Relaxed surfaces of CoMn3N4 (Pm-3m)

Miller indices refer to the conventional cell with roughly a = 4.1 Å. A slab's termination, or an adsorbate's site, needn't be the most stable one. Unless it was free, the lattice is the bulk crystal's, which may come from another functional.

A (100) slab (3 Co, 9 Mn and 12 N atoms, net moment 7 μB), relaxed in r2SCAN with the first 8 atoms held:
24
Lattice="4.1381 0 0 0 4.1381 0 0 0 24.5349" pbc="T T F"
Co 0 0 11.242
N 2.069 0 11.242
N 0 2.069 11.242
Mn 2.069 2.069 11.242
N 0 0 13.293
Mn 2.069 0 13.293
Mn 0 2.069 13.293
N 2.069 2.069 13.293
Co 0 0 7.084
N 2.069 0 7.189
N 0 2.069 7.189
Mn 2.069 2.069 7.152
Mn 2.069 0 9.193
Mn 0 2.069 9.193
N 2.069 2.069 9.231
N 0 0 9.275
N 2.069 0 15.293
N 0 2.069 15.293
Mn 2.069 2.069 15.336
Co 0 0 15.354
N 0 0 17.342
Mn 2.069 0 17.362
Mn 0 2.069 17.362
N 2.069 2.069 17.369
